Relaxed crystal structures

ZnInGaS4 (I-4), relaxed in r2SCAN:
{"group": "I-4", "cell": {"a": 5.522, "c": 10.468}, "sites": [["Zn", "2a", 0, 0, 0], ["In", "2b", 0, 0, 0.5], ["Ga", "2c", 0, 0.5, 0.25], ["S", "8g", 0.2374, 0.2412, 0.1348]]}
